Crystal record: CaBF5 (Pmn21)

CaBF5 was modelled from BaBF5 (Pmn21; itself a constructed crystal) by replacing Ba by Ca.

Method
The geometry is from r2SCAN (VASP, 520 eV cutoff) under symmetry constraints. Single-point runs followed with the hybrid HSE06 (VASP). Values from PBEsol (VASP) and the machine-learned potential SevenNet-0 follow a separate relaxation.

Computing times, on virtual CPUs of a shared Intel Xeon server
Method | k-points | One run
r2SCAN (VASP) | 5×3×5 | not given
PBEsol (VASP) | 5×3×5 | not given
rSCAN (GPAW) | 5×3×5 | 5.4 min on 2 CPUs
HSE12 (VASP) | 3×2×3 | not given
HSE06 (VASP) | 3×2×3 | not given
HSE06+BSE (VASP) | 4×2×4 | not given
SevenNet-0 | n/a | 1 s on 1 CPU
One run is the wall time to compute the 14-atom cell from scratch, at fixed geometry with those k-points, plus any analysis of its bands, orbitals and charges, which differs between methods. The time of a method with +BSE in its name includes its semilocal bands and screening, but not the run whose gap it borrows.

A machine-learned potential finds that this structure, once disturbed, distorts and gains at least 76 meV per atom. Optical values are for the mean permittivity over polarisations, from direct transitions, broadened by 0.1 eV or more, and lack excitons, local fields and phonons. They have a k-mesh of their own (10×6×10), which can leave them a few per cent off. For HSE06 they come from the transitions of r2SCAN, all moved by the difference between the direct gaps, which can jump by a few tenths of an eV where that gap changes its k-point or its bands. The onset of absorption is not the band gap. In tests on known crystals, it was typically 23% too low in PBEsol and 8% too low in r2SCAN, but 9% too high with the hybrid HSE06. In tests on transparent crystals, the index at 589 nm was typically 11% too high in PBEsol and 6% too high in r2SCAN, and 3 or 4% off with the hybrid HSE06.

Structure
data_CaBF5
_symmetry_space_group_name_H-M 'Pmn21'
_symmetry_Int_Tables_number 31
_cell_length_a 4.764
_cell_length_b 7.83
_cell_length_c 4.008
_cell_angle_alpha 90
_cell_angle_beta 90
_cell_angle_gamma 90
loop_
_atom_site_label
_atom_site_fract_x
_atom_site_fract_y
_atom_site_fract_z
B1 0 0.6382 0.0946
F1 0 0.4715 0.9815
F2 0 0.6472 0.4384
F3 0 0.9804 0.4916
F4 0.2599 0.27 0.4845
Ca1 0 0.1552 0.9983

B has 4 F at 1.38 to 1.42 Å.

Properties
Property | r2SCAN | HSE06 | PBEsol | SevenNet-0
Band gap (eV) | 8.59 | 10.00 | 7.53 | n/a
Formation energy (eV/atom) | −3.542 | n/a | −3.295 | −3.236
Volume per atom (Å³) | 10.68 | n/a | 10.72 | 11.51
Onset of strong absorption (10 per μm), in eV | 9.22 | 10.57 | 8.31 | n/a
Reflectance at 589 nm (%) | 3.3 | 2.9 | 4.0 | n/a
Refractive index at 589 nm | 1.44 | 1.41 | 1.50 | n/a

In r2SCAN the gap is indirect; the valence edge is mainly F p; the conduction edge is mainly Ca s, Ca d and F s. Excitons were added by the Bethe-Salpeter equation (HSE06+BSE, in VASP), on PBEsol bands moved rigidly to the gap of HSE06. In tests, such excitons' binding energies lay up to 35% above those of published calculations. The ions are held still. In a polar crystal their screening weakens the real binding, at times severalfold if it is well under 1 eV. The equation's k-mesh and limited bands can put its refractive index 5% off, or 10% near the absorption edge. HSE06's gap is often 1 to 3 eV too narrow in a wide-gap crystal, and about 1 eV in a thin film, which puts the excitons too low by as much, and an index up to 15% too high. In HSE06+BSE, the lowest direct exciton's binding energy is 2.40 eV, the lowest bright exciton's energy is 7.86 eV, the onset of strong absorption is 7.70 eV and the mean refractive index at 589 nm is 1.52. The binding energy counts from the smallest direct gap, and that exciton is dark or weak.

Stability
At 0 K, SevenNet-0 finds it unstable, with imaginary vibration at the zone centre (down to 98i cm⁻¹).